Relaxed structures: In0.125Ga0.875As/In0.625Al0.375P on In0.125Ga0.875As(001)

Each layer is strained to the substrate's lattice, and an alloy is one quasirandom cell.

Bulk In0.625Al0.375P, strained in its (001) plane (In0.625Al0.375P), relaxed in r2SCAN+rVV10:
{"group": "Pm", "cell": {"a": 8.068, "b": 8.068, "c": 11.474, "beta": 90.0}, "sites": [["Al", "1a", 0.5041, 0, 0.5679], ["Al", "1b", 0.5036, 0.5, 0.5672], ["Al", "1b", 0.5039, 0.5, 0.0577], ["Al", "1b", 0.9957, 0.5, 0.5666], ["Al", "2c", 0.7458, 0.254, 0.8081], ["In", "1a", 0.5039, 0, 0.0577], ["In", "1a", 0.9946, 0, 0.5673], ["In", "1a", 0.9963, 0, 0.0575], ["In", "1b", 0.9963, 0.5, 0.0575], ["In", "2c", 0.2545, 0.2546, 0.8081], ["In", "2c", 0.2549, 0.2545, 0.3169], ["In", "2c", 0.7457, 0.2546, 0.3177], ["P", "1a", 0.25, 0, 0.1875], ["P", "1a", 0.263, 0, 0.682], ["P", "1a", 0.7355, 0, 0.6972], ["P", "1a", 0.7502, 0, 0.192], ["P", "1b", 0.2497, 0.5, 0.672], ["P", "1b", 0.2636, 0.5, 0.1773], ["P", "1b", 0.7362, 0.5, 0.1818], ["P", "1b", 0.7494, 0.5, 0.6874], ["P", "2c", 0.5016, 0.25, 0.4557], ["P", "2c", 0.5128, 0.2637, 0.9349], ["P", "2c", 0.9878, 0.25, 0.9247], ["P", "2c", 0.9991, 0.2638, 0.4457]]}

A superlattice of the two layers (7 Al, 24 As, 20 Ga, 21 In and 24 P atoms), relaxed in r2SCAN:
96
Lattice="8.0681 0 0 0 8.0681 0 0 0 34.3325" pbc="T T T"
In 0.033 8.054 0.732
Ga 0.034 4.058 0.776
Ga 4.001 4.056 0.806
Ga 3.993 8.052 0.797
As 6.059 4.132 2.126
As 2.01 4.039 2.245
As 5.97 7.973 2.188
As 2.088 0.004 2.309
In 6.043 2.034 3.634
Ga 6.039 6.038 3.64
Ga 2.027 2.034 3.67
Ga 2.025 6.042 3.667
As 8.061 6.052 5.048
As 0.083 2.017 5.128
As 3.952 2.024 5.143
As 4.038 6.04 5.064
Ga 4.024 4.049 6.478
Ga 0.013 4.05 6.479
Ga 0.012 8.052 6.481
Ga 4.022 8.051 6.482
As 6.052 -0.001 7.869
As 2.029 4.048 7.87
As 6.041 4.034 7.851
As 2.017 8.055 7.888
Ga 2.03 2.028 9.259
Ga 6.04 2.027 9.259
Ga 2.029 6.041 9.26
Ga 6.038 6.04 9.257
As 0.001 2.092 10.623
As 0.01 5.976 10.603
As 4.035 2.01 10.684
As 4.023 6.052 10.663
Ga 0.019 4.047 12.068
Ga 4.025 4.044 12.063
In 0.021 8.056 12.134
Ga 4.022 8.051 12.081
As 6.051 4.111 13.421
As 2.028 4.032 13.493
As 2.141 0.002 13.623
As 5.935 7.976 13.553
Ga 2.06 6.013 14.949
Ga 2.069 2.054 14.959
In 6.015 2.05 14.985
Ga 6.008 6.003 14.953
As 0.004 6.045 16.273
As 0.114 2.012 16.378
As 4.029 5.928 16.404
As 3.932 2.125 16.509
In 0.032 4.059 17.939
In 0.034 8.034 17.942
In 4.007 8.035 17.938
Al 4.005 4.053 17.964
P 5.948 4.038 19.292
P 2.125 4.063 19.378
P 6.054 8.063 19.404
P 2.021 8.045 19.488
In 2.056 2.052 20.921
In 6.017 2.052 20.855
In 6.016 6.016 20.866
In 2.056 6.019 20.972
P 8.041 2.13 22.352
P 8.031 5.94 22.373
P 4.069 2.018 22.467
P 4.079 6.051 22.488
In 8.013 0.006 23.743
Al 4.075 4.03 23.744
Al 8.023 4.03 23.738
Al 4.078 0.005 23.751
P 2.015 4.034 24.924
P 2.121 0.002 25.035
P 6.047 4.032 25.116
P 5.934 0.003 25.227
Al 6.019 2.049 26.476
In 2.053 2.054 26.48
In 2.053 6.016 26.479
Al 6.019 6.021 26.478
P 7.964 2.017 27.802
P 7.965 6.054 27.808
P 4.145 2.127 27.915
P 4.143 5.945 27.921
In 4.08 0.006 29.318
In 8.02 0.005 29.321
Al 4.076 4.032 29.307
In 8.018 4.032 29.316
P 2.127 4.022 30.635
P 2.017 0.016 30.767
P 5.929 4.034 30.751
P 6.049 0.005 30.882
In 2.059 2.065 32.245
In 2.057 6.009 32.192
In 6.007 2.064 32.322
In 6.004 6.01 32.314
P 0.021 2.144 33.736
P 0.04 5.931 33.691
P 3.981 6.049 33.828
P 4.008 2.024 33.871
